Relaxed structures: Rh3Cu on amorphous ZrO2

The learned potential PET-MAD made the oxide and the electrode by melting and quenching. DFT then relaxed the atoms toward forces of 0.1 eV/Å.

A periodic stack of oxide and electrode (Cu23O84Rh69Zr42), relaxed in r2SCAN:
218
Lattice="10.5 0 0 0 10.5 0 0 0 26.5235" pbc="T T T"
Zr 2.142 8.095 0.01
Zr 9.782 0.231 0.136
Zr 2.213 2.603 0.111
O 0.556 9.204 0.193
Zr 7.702 2.975 0.526
Zr 9.904 5.712 0.516
O 3.416 4.139 0.713
O 5.994 9.884 0.901
O 3.613 1.328 1.017
O 1.136 6.605 1.003
O 3.816 6.639 0.958
O 0.931 1.321 1.177
O 0.885 4.02 1.157
O 6.399 7.281 1.317
O 3.237 9.205 1.279
O 6.082 4.528 1.611
O 8.681 9.483 1.583
O 8.852 1.529 1.731
O 6.362 1.967 1.745
O 8.811 4.355 1.679
Zr 2.433 5.349 2.061
O 9.206 6.847 2.063
Zr 4.681 8.089 2.302
Zr 7.228 0.177 2.462
Zr 2.49 0.348 2.499
Zr 10.393 2.737 2.647
Zr 7.413 5.996 2.669
Zr 5.612 3.193 3.222
Zr 9.663 8.503 3.247
O 1.025 9.367 3.212
O 3.789 4.432 3.396
O 3.096 7.03 3.365
O 4.09 1.748 3.564
O 1.511 1.838 3.589
O 5.94 9.369 3.565
O 1.114 4.453 3.671
O 5.632 6.731 3.653
O 3.478 9.74 3.911
O 7.095 4.39 4.041
O 8.603 10.067 4.128
O 6.531 1.429 4.216
O 8.049 7.381 4.17
O 9.321 2.484 4.307
O 0.319 7.23 4.587
Zr 2.802 3.014 4.735
Zr 2.117 8.293 4.859
Zr 4.872 0.362 5.003
Zr 4.344 5.878 5.041
Zr 6.518 8.112 5.239
Zr 0.441 5.312 5.442
Zr 8.453 1.143 5.503
O 4.865 3.882 5.459
O 2.425 6.019 5.68
O 4.349 8.026 5.653
O 3.353 1.413 5.975
O 1.533 9.863 6.015
O 1.345 3.261 6.138
Zr 7.186 4.341 6.14
O 9.027 5.154 6.052
O 6.199 6.184 6.108
O 6.458 10.002 6.102
O 7.314 2.414 6.608
O 9.944 1.085 6.818
Zr 1.475 1.176 7.053
Cu 4.144 8.155 7.634
Rh 1.84 6.239 7.708
Cu 9.532 6.242 7.836
Rh 1.562 8.812 7.762
Cu 6.699 9.072 7.909
Cu 6.758 6.419 7.992
Cu 9.492 8.876 8.085
Cu 3.048 3.882 8.206
Rh 0.483 3.972 8.198
Rh 7.091 2.164 8.71
Cu 4.206 5.835 8.711
Rh 9.682 1.8 8.97
Rh 4.54 2.122 8.993
Rh 3.129 10.315 9.114
Rh 8.52 4.36 9.215
Rh 1.847 2.091 9.597
Rh 0.41 7.413 9.628
Cu 8.18 7.528 9.593
Rh 8.166 10.258 9.654
Rh 6.056 4.597 9.779
Rh 5.615 7.659 9.78
Rh 2.894 7.776 9.807
Rh 0.517 10.254 9.79
Rh 5.683 10.444 9.849
Rh 1.84 5.143 10.059
Rh 10.439 3.505 10.737
Cu 3.783 3.679 10.89
Rh 6.227 2.274 11.069
Rh 3.743 1.117 11.189
Rh 9.555 6.031 11.201
Cu 9.457 8.843 11.282
Rh 8.76 1.354 11.444
Rh 4.231 6.188 11.405
Rh 4.249 8.998 11.543
Rh 6.925 8.961 11.629
Rh 7.005 6.357 11.69
Rh 8.165 3.895 11.774
Rh 1.601 9.103 11.87
Cu 1.4 1.259 11.996
Rh 1.611 6.488 12.105
Cu 1.795 3.771 12.343
Rh 5.618 4.337 12.532
Cu 5.661 0.434 12.582
Rh 10.213 10.376 13.243
Rh 10.134 2.585 13.271
Rh 10.199 7.699 13.312
Cu 3.735 2.545 13.38
Cu 10.208 5.1 13.406
Cu 3.427 7.681 13.47
Rh 3.338 10.449 13.514
Cu 3.418 5.082 13.564
Rh 7.655 7.737 13.732
Rh 7.729 10.336 13.696
Rh 7.476 2.463 13.798
Rh 7.607 5.122 14.011
Rh 5.412 9.079 14.629
Rh 5.45 6.435 14.723
Rh 1.466 1.24 14.781
Rh 1.464 3.771 14.847
Rh 1.523 6.392 14.787
Rh 1.494 9.046 14.767
Rh 5.434 1.164 14.938
Rh 5.468 3.793 15.013
Rh 9.306 1.197 15.384
Cu 9.368 6.412 15.447
Rh 9.345 9.029 15.361
Rh 9.325 3.794 15.544
Rh 3.385 2.489 16.05
Rh 3.414 7.76 16.006
Rh 3.39 5.133 16.103
Cu 3.356 10.319 16.097
Cu 7.296 7.662 16.253
Rh 7.219 10.32 16.35
Rh 7.202 2.473 16.529
Rh 7.301 5.1 16.654
Rh 0.636 7.748 16.863
Rh 0.488 10.358 16.911
Rh 0.649 5.046 17
Cu 0.547 2.421 17.059
Rh 5.288 8.975 17.296
Rh 5.212 6.439 17.355
Rh 5.189 1.104 17.488
Rh 5.133 3.826 17.583
Cu 2.546 1.125 17.942
Rh 8.966 8.977 17.904
Rh 8.871 1.046 18.005
Rh 9.17 6.399 18.018
Rh 8.983 3.754 18.099
Cu 2.629 6.49 18.097
Rh 2.509 3.737 18.219
Rh 6.942 7.563 18.785
Rh 6.867 10.152 19.059
O 2.666 0.369 19.72
O 2.955 7.305 19.837
O 10.28 6.49 19.892
O 6.616 1.35 20.073
O 8.456 3.961 20.312
O 1.958 4.266 20.276
O 4.918 4.751 20.384
Zr 1.969 2.103 20.524
O 10.495 2.443 20.496
O 5.263 9.663 20.548
O 7.167 6.668 20.631
Zr 3.22 9.143 20.608
Zr 8.478 1.916 20.712
Zr 10.4 4.688 20.812
Zr 6.708 4.782 21.119
Zr 3.311 5.691 21.066
Zr 10.332 7.792 21.448
O 1.312 9.255 21.415
O 3.773 2.249 21.545
O 8.673 8.93 21.476
Zr 6.639 8.399 21.552
Zr 5.421 0.975 21.744
O 6.711 2.747 21.995
O 1.497 6.466 22.071
O 4.603 7.393 22.117
O 9.387 6.104 22.37
O 9.114 1.192 22.569
O 0.428 3.983 22.639
O 3.572 9.839 22.557
O 6.767 10.225 22.642
O 1.591 1.558 22.701
O 3.149 4.647 22.866
O 6.578 5.195 23.074
O 10.419 8.687 23.436
Zr 1.533 10.079 23.366
Zr 3.276 2.692 23.536
Zr 8.704 9.824 23.482
O 5.089 1.653 23.704
O 7.494 7.904 23.67
O 8.537 3.665 23.767
Zr 1.445 5.431 23.812
Zr 10.165 2.506 23.932
Zr 6.503 3.249 24.042
Zr 4.191 8.022 24.013
Zr 8.302 5.935 24.089
O 0.045 0.486 24.626
O 1.606 3.42 24.81
O 2.589 9.13 24.808
O 4.664 3.903 24.896
O 2.733 6.68 24.879
O 10.271 5.506 25.025
O 5.294 9.458 25.008
O 3.073 1.364 25.154
O 5.481 6.937 25.27
O 8.226 9.887 25.478
O 6.605 1.866 25.675
O 7.102 4.54 25.713
Zr 4.944 0.708 25.945
O 9.384 2.35 25.926
O 8.407 6.883 25.992
Zr 6.921 8.355 26.065
Zr 5.079 5.242 26.381

A periodic stack of oxide and electrode (Cu23O84Rh69Zr42), relaxed in r2SCAN:
218
Lattice="10.5 0 0 0 10.5 0 0 0 26.7277" pbc="T T T"
O 10.309 8.303 0.065
Zr 6.46 8.383 0.142
Zr 3.881 10.434 0.204
Zr 7.659 1.78 0.371
Zr 3.451 3.255 0.748
O 6.838 10.408 0.865
O 7.22 3.809 0.95
O 5.731 6.568 1.021
O 9.978 4.896 1.197
O 2.09 10.205 1.197
O 9.489 2.425 1.32
Zr 9.437 6.814 1.293
O 4.669 8.849 1.256
O 1.592 2.572 1.377
O 2.318 7.245 1.526
O 4.428 1.507 1.629
O 7.899 8.247 1.697
O 3.798 4.74 2.075
O 10.221 10.46 2.059
Zr 4.098 6.989 2.238
Zr 8.158 10.036 2.537
O 7.501 1.622 2.597
Zr 8.503 3.847 2.641
Zr 1.487 8.807 2.568
O 10.332 7.722 2.949
Zr 0.725 1.705 2.952
O 8.487 5.908 3.047
Zr 5.494 1.213 3.447
O 3.269 8.397 3.608
O 10.176 3.249 3.679
O 6.479 9.9 3.718
O 2.37 2.626 3.923
O 5.492 3.164 3.896
Zr 3.656 4.271 4.078
O 4.819 6.132 4.159
O 1.403 10.159 4.151
O 2.138 5.551 4.462
O 8.919 9.443 4.527
Zr 9.123 7.146 4.553
O 7.921 3.74 4.656
O 3.948 0.661 4.79
O 0.204 1.52 5.442
O 7.326 7.537 5.427
Zr 3.29 9.37 5.354
O 6.493 1.224 5.514
O 9.832 5.524 5.657
O 0.409 7.879 5.651
Zr 9.703 3.34 5.769
Zr 7.145 9.826 5.757
Zr 2.464 2.027 5.94
Zr 6.366 3.23 5.899
O 4.022 3.356 5.938
Zr 5.44 6.818 5.926
Zr 0.038 9.983 5.926
O 5.222 8.963 6.014
Zr 1.43 6.08 6.149
O 3.223 7.259 6.337
O 1.232 3.804 6.37
O 2.052 10.424 6.64
O 5.993 5.12 6.766
O 8.777 10.383 6.933
O 8.13 3.027 7.036
Cu 9.117 5.789 7.42
Rh 5.339 8.856 8.14
Rh 1.637 3.127 8.338
Cu 2.942 7.535 8.265
Rh 3.233 0.835 8.412
Cu 9.722 0.985 8.484
Rh 1.207 9.648 8.513
Cu 7.194 7.159 8.706
Cu 9.82 7.679 8.749
Cu 5.857 5.023 8.818
Rh 7.837 9.648 8.807
Cu 4.492 2.955 8.995
Rh 7.533 3.005 9.046
Cu 0.731 5.519 8.96
Cu 3.134 5.143 9.094
Rh 5.731 0.636 9.386
Rh 8.642 5.315 9.671
Rh 10.015 3.125 9.914
Cu 4.651 6.848 10.012
Rh 3.638 9.296 10.056
Rh 1.172 1.2 10.178
Rh 1.389 7.817 10.27
Rh 9.997 9.643 10.426
Rh 6.231 8.77 10.549
Rh 8.267 1.173 10.663
Rh 1.967 3.628 10.825
Rh 3.63 1.357 10.897
Rh 8.49 7.536 10.944
Rh 6.024 2.402 11.162
Rh 4.461 4.379 11.157
Cu 6.601 5.715 11.161
Rh 0.076 5.809 11.364
Rh 2.64 6.151 11.626
Rh 8.238 3.666 11.678
Rh 1.915 9.834 11.931
Cu 5.5 0.057 12.151
Rh 4.25 8.225 12.251
Rh 8.034 9.701 12.33
Rh 10.133 0.827 12.423
Cu 0.121 3.464 12.541
Rh 10.351 8.227 12.716
Cu 1.969 1.755 12.807
Rh 6.59 7.583 12.915
Rh 8.582 5.953 13.033
Cu 6.24 4.018 13.185
Rh 4.461 2.125 13.285
Cu 4.618 5.811 13.295
Rh 7.25 1.683 13.379
Rh 2.647 4.164 13.374
Rh 2.224 7.795 13.65
Rh 0.549 5.711 13.875
Rh 3.708 10.127 14.061
Cu 8.824 3.77 14.23
Rh 1.019 10.048 14.432
Rh 8.435 8.254 14.533
Rh 6.381 9.867 14.481
Cu 8.887 0.159 14.626
Rh 0.079 1.976 14.611
Cu 6.665 5.636 14.829
Rh 4.783 7.753 14.847
Rh 2.564 1.707 15.333
Rh 4.499 3.833 15.253
Cu 2.764 6.021 15.328
Rh 0.357 7.746 15.452
Rh 1.26 3.922 15.55
Rh 5.078 1.307 15.665
Rh 9.003 6.037 15.735
Rh 7.031 2.989 15.771
Rh 2.665 8.711 16.136
Rh 7.019 7.603 16.539
Rh 4.957 5.948 16.64
Rh 7.256 0.411 16.767
Rh 9.56 1.334 16.786
Rh 9.355 9.286 16.848
Rh 5.114 9.477 16.785
Rh 9.383 3.828 16.861
Rh 1.257 0.153 17.045
Rh 0.707 5.739 17.212
Rh 3.026 4.278 17.414
Rh 7.186 5.018 17.462
Cu 5.309 3.123 17.682
Rh 3.356 1.603 17.766
Rh 1.025 2.645 17.853
Rh 2.968 6.826 17.953
Cu 8.944 6.924 18.133
Rh 0.86 8.242 18.125
Rh 7.666 2.509 18.263
Rh 3.255 9.481 18.495
Rh 5.302 7.725 18.635
Cu 7.466 9.074 18.585
Rh 5.592 0.527 18.777
Rh 4.899 5.295 19.079
O 0.464 3.269 19.737
Zr 0.316 5.342 19.819
O 9.012 6.191 19.981
O 0.872 7.597 20.09
O 8.203 2.271 20.262
O 4.814 3.597 20.258
O 7.807 8.763 20.476
O 2.754 9.449 20.505
Zr 3.047 7.215 20.671
Zr 7.744 0.19 20.9
O 2.028 5.326 20.927
O 5.804 1.088 21.046
O 9.838 0.309 21.078
Zr 6.603 3.313 21.146
Zr 10.051 2.453 21.332
O 2.627 2 21.422
Zr 0.698 9.211 21.435
Zr 3.853 0.365 21.563
Zr 3.314 3.901 21.612
O 4.359 5.995 21.644
Zr 8.276 7.03 21.64
O 9.952 4.392 21.917
O 7.194 5.111 21.892
O 1.968 7.765 22.332
O 9.745 8.246 22.457
O 6.515 7.585 22.584
O 8.152 2.533 22.739
O 5.132 3.704 22.78
O 4.396 9.162 22.768
O 1.96 10.271 22.824
O 7.564 10.415 22.958
O 0.127 1.863 23.243
Zr 5.604 5.905 23.329
O 4.145 1.254 23.46
O 2.558 3.655 23.625
O 8.713 6.362 23.638
Zr 8.828 4.321 23.721
Zr 6.224 9.148 23.849
Zr 2.788 8.476 23.999
Zr 2.079 1.47 24.05
O 3.606 6.504 24.156
Zr 8.923 1.037 24.267
O 6.807 4.477 24.5
O 10.222 9.854 24.52
Zr 5.175 2.65 24.587
Zr 1.966 5.361 24.687
O 1.14 7.28 24.729
Zr 9.6 7.879 24.725
O 0.035 4.708 24.853
O 5.934 6.954 25.114
O 6.687 1.561 25.224
O 7.738 8.856 25.185
O 8.912 2.896 25.397
O 2.36 9.967 25.419
O 5.055 9.474 25.498
O 0.887 1.668 25.708
O 3.618 1.821 25.844
O 4.825 4.062 26.097
O 9.019 0.53 26.294
O 2.08 4.43 26.416
Zr 6.539 5.287 26.404
O 8.235 6.505 26.405
Zr 0.411 10.275 26.534
Zr 0.143 3.45 26.625

A periodic stack of oxide and electrode (Cu23O84Rh69Zr42), relaxed in r2SCAN:
218
Lattice="10.5 0 0 0 10.5 0 0 0 26.4676" pbc="T T T"
O 4.597 10.006 0.028
Zr 1.609 5.475 0.149
O 0.891 0.361 0.214
O 9.071 4.266 0.178
Zr 3.888 8.148 0.153
Zr 7.876 2.517 0.306
Zr 2.079 2.048 0.419
O 6.021 1.512 0.694
O 6.441 4.189 0.747
O 8.634 0.611 0.837
O 4.842 6.384 0.907
O 2.084 7.376 0.973
O 6.834 8.839 1.028
O 7.964 6.502 1.208
O 2.668 4.065 1.535
Zr 4.82 3.337 1.57
O 3.529 1.188 1.712
O 9.616 8.886 1.705
O 0.517 5.572 1.844
Zr 5.378 10.493 2.043
Zr 10.143 0.442 2.137
Zr 9.07 4.98 2.144
O 4.255 8.635 2.22
O 1.061 1.899 2.325
O 8.613 2.842 2.306
Zr 7.891 8.083 2.741
Zr 0.751 7.629 2.765
O 5.572 2.101 3.005
Zr 4.446 6.689 2.971
O 1.192 9.696 2.96
O 9.478 6.796 3.249
O 7.021 10.047 3.248
O 4.672 4.596 3.278
Zr 2.497 0.748 3.469
Zr 1.837 4.298 3.518
O 6.402 6.96 3.482
O 2.399 6.472 3.555
O 10.403 4.072 3.771
O 4.302 0.037 4.105
O 2.967 2.669 4.099
O 7.743 4.709 4.108
O 9.563 0.893 4.213
Zr 8.732 2.951 4.402
O 8.5 8.578 4.705
Zr 5.016 2.845 4.786
O 4.531 6.739 5.094
O 0.787 7.7 5.142
Zr 7.679 10.437 5.101
O 7.099 1.934 5.151
Zr 6.561 5.933 5.273
O 2.038 0.421 5.475
O 2.203 4.818 5.504
Zr 2.586 6.813 5.785
O 5.648 4.337 6
O 9.872 2.764 6.118
O 6.1 9.793 6.148
Zr 4.089 10.303 6.143
Zr 0.284 0.987 6.227
Zr 9.655 7.918 6.32
O 4.418 1.783 6.412
O 8.029 6.659 6.452
O 9.407 9.971 6.562
O 3.316 8.522 6.712
Rh 2.146 4.466 7.479
Rh 10.119 3.94 7.784
Rh 4.819 4.443 7.958
Cu 6.67 9.671 7.973
Cu 4.56 8.162 8.175
Rh 10.489 10.217 8.443
Rh 4.27 1.983 8.466
Rh 7.347 3.974 8.538
Rh 0.465 6.299 8.537
Rh 8.173 6.404 8.518
Cu 1.442 2.191 8.595
Rh 6.847 1.598 8.872
Cu 2.542 10.478 8.896
Rh 3.082 6.206 9.031
Cu 5.73 6.255 9.32
Rh 9.473 2.174 9.376
Cu 4.881 10.27 9.543
Rh 9.446 8.14 9.802
Cu 1.522 4.334 10.007
Rh 1.597 8.275 9.964
Rh 6.753 8.395 10.025
Rh 8.444 10.456 9.956
Cu 9.421 4.702 10.076
Rh 4.213 4.314 10.401
Cu 4.173 8.045 10.486
Rh 0.66 0.552 10.654
Rh 2.806 2.054 10.702
Rh 5.381 1.99 10.833
Rh 6.822 4.251 10.886
Rh 7.902 6.513 11.31
Rh 0.162 6.498 11.381
Rh 7.938 2.009 11.477
Rh 2.926 10.059 11.542
Rh 0.198 2.922 11.609
Rh 2.701 6.185 11.577
Cu 5.386 6.279 11.816
Rh 5.608 9.693 11.903
Cu 8.384 9.062 12.022
Rh 0.454 9.058 12.194
Cu 2.733 3.779 12.463
Cu 8.865 4.402 12.485
Rh 9.68 0.696 12.82
Rh 5.278 3.562 12.888
Cu 3.97 7.992 12.916
Rh 4.425 1.185 13.054
Rh 1.77 1.491 13.146
Rh 0.718 4.901 13.396
Cu 7.169 0.268 13.506
Rh 9.183 6.848 13.518
Rh 6.725 7.979 13.507
Rh 1.446 7.237 13.628
Rh 6.874 5.426 13.84
Rh 3.968 5.554 13.882
Rh 7.566 2.824 13.983
Rh 2.292 9.705 14.033
Rh 10.284 2.686 14.229
Rh 9.537 9.213 14.43
Rh 4.902 9.676 14.625
Rh 2.402 3.673 14.975
Rh 9.171 4.701 15.205
Cu 3.472 1.459 15.341
Rh 3.264 7.707 15.365
Rh 8.693 0.961 15.472
Cu 6.127 1.349 15.469
Rh 5.495 3.845 15.45
Rh 0.844 0.716 15.617
Rh 5.647 7.021 15.641
Rh 7.183 9.129 15.785
Rh 0.99 5.855 15.934
Rh 0.896 8.474 15.975
Rh 9.13 7.134 16.073
Rh 3.618 5.45 16.382
Cu 0.48 3.379 16.674
Rh 7.189 5.364 16.748
Rh 2.945 9.862 16.711
Cu 8.3 3.013 16.854
Rh 9.341 9.47 17.21
Rh 3.643 3.257 17.386
Rh 4.859 0.939 17.492
Cu 7.432 0.594 17.614
Rh 5.153 8.77 17.575
Rh 10.044 1.327 17.744
Rh 2.099 1.487 17.77
Cu 6.1 3.37 17.856
Rh 9.474 5.179 17.894
Rh 2.815 7.561 17.904
Rh 7.504 7.731 17.982
Cu 1.724 4.993 18.121
Rh 5.244 6.117 18.184
Rh 0.265 7.323 18.272
Cu 0.991 9.8 18.538
Rh 3.468 9.9 19.221
O 7.187 2.893 19.404
O 7.505 0.126 19.546
Zr 5.912 1.347 19.832
O 2.121 4.635 19.931
O 7.346 7.943 20.044
O 9.034 5.229 20.115
O 4.804 5.992 20.198
O 0.702 7.093 20.337
Zr 5.155 7.994 20.426
O 4.535 2.583 20.728
O 0.244 10.054 20.711
O 10.449 3.195 20.841
O 4.864 10.229 20.845
Zr 8.678 9.735 20.872
Zr 8.34 3.247 20.975
Zr 3.761 4.415 21.017
Zr 0.527 5.148 21.095
Zr 1.716 8.681 21.108
Zr 7.932 6.453 21.394
O 9.057 1.266 21.509
O 6.936 4.713 21.655
O 3.563 7.848 21.832
Zr 0.634 1.515 21.973
O 6.667 2.002 22.043
O 2.514 2.553 22.069
O 9.08 8.006 22.114
Zr 3.947 0.995 22.239
O 6.232 7.505 22.25
O 2.099 5.282 22.498
O 7.506 9.962 22.499
O 2.179 10.456 22.451
O 9.574 5.582 22.768
O 4.421 4.825 22.954
O 1.199 7.84 23.044
O 8.462 3.261 23.126
Zr 6.204 3.727 23.328
O 0.656 3.124 23.448
Zr 8.165 1.202 23.537
O 10.313 0.479 23.557
Zr 3.092 6.921 23.591
O 4.456 2.439 23.653
O 4.91 10.322 23.707
Zr 6.343 8.8 23.802
Zr 9.89 7.351 23.911
Zr 2.651 3.566 23.997
Zr 9.745 4.014 24.593
O 7.02 5.023 24.647
Zr 1.291 10.11 24.741
O 6.681 2.275 24.815
O 2.56 1.245 24.928
O 5.082 7.461 24.948
O 7.845 7.67 24.94
O 2.653 8.511 24.97
O 7.329 10.295 24.995
O 2.957 5.494 25.069
O 9.16 2.149 25.25
O 0.129 5.935 25.206
Zr 4.973 1.196 25.348
O 10.191 8.868 25.264
O 1.234 3.579 25.779
O 3.947 2.878 26.134
Zr 6.592 6.13 26.211
Zr 8.437 9.271 26.335

A periodic stack of oxide and electrode (Cu23O84Rh69Zr42), relaxed in r2SCAN:
218
Lattice="10.5 0 0 0 10.5 0 0 0 26.537" pbc="T T T"
Zr 9.122 8.873 0.239
Zr 7.293 5.583 0.305
Zr 3.835 7.245 0.379
O 2.83 0.3 0.54
O 5.072 8.915 0.48
Zr 10.135 3.83 0.576
O 8.757 2.177 0.726
O 1.4 2.515 0.821
Zr 6.667 2.183 1.023
O 2.092 8.095 0.986
O 5.425 6.191 1.114
O 7.637 7.591 1.072
O 0.21 10.333 1.098
O 1.107 4.973 1.252
O 10.101 7.723 1.619
O 5.531 0.668 1.664
O 6.58 4.127 1.711
O 8.782 5.191 1.83
O 8.157 10.019 1.78
O 3.536 3.773 1.92
Zr 2.076 9.775 2.147
Zr 6.25 9.321 2.162
Zr 1.209 6.604 2.343
Zr 9.572 1.031 2.487
O 3.376 6.643 2.562
O 10.121 3.056 2.736
Zr 4.855 5.035 2.743
Zr 1.91 2.935 2.928
O 7.657 1.905 3.026
Zr 8.557 7.106 2.997
O 3.912 9.539 3.145
O 1.227 0.878 3.323
Zr 8.073 3.919 3.364
O 6.526 7.836 3.508
O 10.349 6.357 3.788
O 1.575 8.362 3.752
O 5.874 3.697 3.969
O 1.802 4.567 4.009
O 6.369 10.388 4.148
O 3.455 2.188 4.231
O 7.808 5.659 4.33
O 9.452 0.733 4.501
Zr 3.534 7.524 4.565
O 8.874 8.359 4.554
Zr 4.331 0.387 4.718
O 4.437 5.694 4.67
Zr 7.55 1.341 5.169
O 8.268 3.292 5.339
Zr 0.197 7.678 5.422
Zr 6.936 8.665 5.476
Zr 0.767 0.68 5.604
Zr 4.703 3.64 5.633
O 4.832 8.724 5.584
O 2.072 6.771 5.746
O 2.691 10.417 5.752
O 0.757 2.696 5.939
O 5.511 1.671 5.982
Zr 1.343 4.657 5.971
O 10.077 5.801 6.346
O 0.229 9.41 6.33
Zr 7.946 5.16 6.421
O 7.729 10.304 6.44
O 7.44 7.119 6.62
O 3.093 4.194 6.743
O 6.086 4.505 6.714
Cu 2.948 9.671 7.548
Cu 8.95 0.556 7.881
Cu 0.12 2.488 7.874
Cu 5.604 1.417 8.041
Cu 9.93 5.214 8.219
Cu 7.776 7.817 8.381
Cu 8.419 3.171 8.559
Cu 3.15 7.109 8.624
Rh 6.039 4.009 8.726
Cu 3.289 1.275 8.77
Rh 3.486 4.545 8.768
Rh 0.827 8.209 8.8
Rh 5.092 8.681 8.949
Rh 0.888 0.33 9.107
Cu 7.025 10.164 9.06
Cu 1.373 5.593 9.389
Rh 7.897 5.592 9.662
Rh 5.378 6.277 9.676
Rh 1.669 2.985 9.814
Rh 2.851 9.377 9.949
Rh 9.246 9.385 9.927
Rh 9.444 1.485 10.22
Rh 6.854 2.032 10.162
Rh 9.899 4.05 10.429
Rh 9.954 6.93 10.407
Rh 4.319 2.842 10.534
Rh 4.993 0.286 10.593
Rh 7.066 7.942 10.717
Cu 2.166 7.193 10.978
Rh 2.426 1.019 11.179
Rh 6.398 4.366 11.348
Rh 3.899 5.294 11.44
Rh 4.566 8.08 11.431
Rh 7.49 0.002 11.587
Rh 0.699 9.336 11.578
Rh 1.497 4.71 11.818
Rh 8.777 5.431 12.182
Rh 0.468 2.479 12.34
Rh 8.295 2.64 12.285
Rh 8.842 8.276 12.517
Rh 5.746 2.1 12.623
Rh 6.631 6.452 12.892
Rh 0.535 6.854 12.858
Rh 9.613 0.343 12.963
Rh 3.193 2.763 12.97
Cu 2.575 8.539 13.038
Rh 4.224 0.076 13.072
Rh 6.274 8.972 13.226
Rh 1.703 0.44 13.518
Rh 5.03 4.565 13.757
Rh 4.351 7.115 13.903
Rh 10.435 4.611 13.956
Rh 2.516 5.248 14.068
Rh 7.287 0.726 14.234
Rh 7.676 4.254 14.309
Rh 0.217 8.963 14.308
Rh 9.406 2.262 14.634
Rh 8.819 6.6 14.568
Rh 1.475 2.917 15.014
Rh 8.177 9.025 15.061
Rh 5.747 2.473 15.223
Rh 3.444 1.211 15.277
Rh 4.918 9.526 15.304
Rh 0.834 6.617 15.539
Rh 6.33 7.332 15.533
Rh 2.495 8.659 15.63
Rh 0.743 0.566 15.801
Rh 3.683 3.825 15.964
Rh 6.026 4.948 16.201
Cu 3.611 6.405 16.209
Rh 8.749 0.462 16.541
Rh 9.548 5.001 16.473
Rh 7.811 2.928 16.626
Rh 0.069 8.814 16.844
Rh 10.365 2.616 17.002
Rh 1.54 4.677 17.142
Rh 8.498 7.254 17.08
Cu 6.707 9.273 17.273
Rh 4.714 0.603 17.432
Rh 4.27 8.54 17.623
Rh 2.333 10.239 17.623
Rh 5.425 2.967 17.813
Rh 2.648 2.301 17.929
Cu 1.927 7.245 17.869
Cu 6.087 6.853 18.08
Cu 7.009 0.977 18.232
Cu 7.604 4.907 18.151
Cu 4.015 5.126 18.191
Rh 0.206 0.695 18.644
Cu 8.754 9.41 18.603
Cu 8.732 2.506 18.956
Cu 0.577 3.254 19.163
O 4.352 8.978 19.713
O 1.929 7.228 19.847
O 10.309 9.438 19.928
O 8.028 5.258 19.955
Zr 3.394 0.388 20.102
O 4.052 5.349 20.203
O 5.941 7.169 20.207
Zr 2.827 3.68 20.517
O 7.809 0.014 20.717
Zr 3.752 7.326 20.761
Zr 6.279 9.144 20.789
O 0.774 4.019 20.897
Zr 6.196 5.245 20.865
O 8.63 2.554 20.967
O 5.69 3.293 20.967
O 5.303 0.426 21.129
Zr 9.815 0.617 21.18
Zr 0.673 8.063 21.164
O 3.08 1.93 21.294
Zr 9.342 4.596 21.301
O 2.356 9.591 21.427
Zr 6.796 1.767 21.619
O 10.046 6.529 22.067
O 4.778 8.512 22.246
O 7.491 5.045 22.438
O 10.297 9.415 22.447
O 0.489 1.582 22.474
O 2.652 4.305 22.534
O 2.362 7.314 22.569
O 7.301 8.485 22.579
O 5.041 5.921 22.737
O 8.362 0.762 23.117
O 9.734 4.107 23.265
Zr 1.105 3.171 23.355
Zr 3.04 9.209 23.364
O 6.748 2.544 23.503
Zr 8.802 9.361 23.741
Zr 3.225 5.726 23.902
Zr 6.204 4.447 23.971
Zr 5.924 8.053 24.066
Zr 10.038 5.994 24.171
O 4.75 9.97 24.356
O 1.267 5.211 24.505
O 4.344 4.12 24.591
O 1.808 10.045 24.636
O 3.879 7.611 24.756
Zr 8.264 1.899 24.876
O 2.284 2.321 24.891
O 6.543 6.263 25.023
O 9.812 7.899 24.96
O 7.38 8.87 25.195
O 10.275 2.604 25.257
O 9.488 0.071 25.394
O 7.182 3.712 25.733
Zr 1 0.883 25.864
O 6.796 0.958 25.888
O 9.239 5.297 25.889
O 3.16 5.563 26.124
Zr 4.713 0.32 26.187
Zr 3.17 3.518 26.328
O 4.753 2.371 26.527
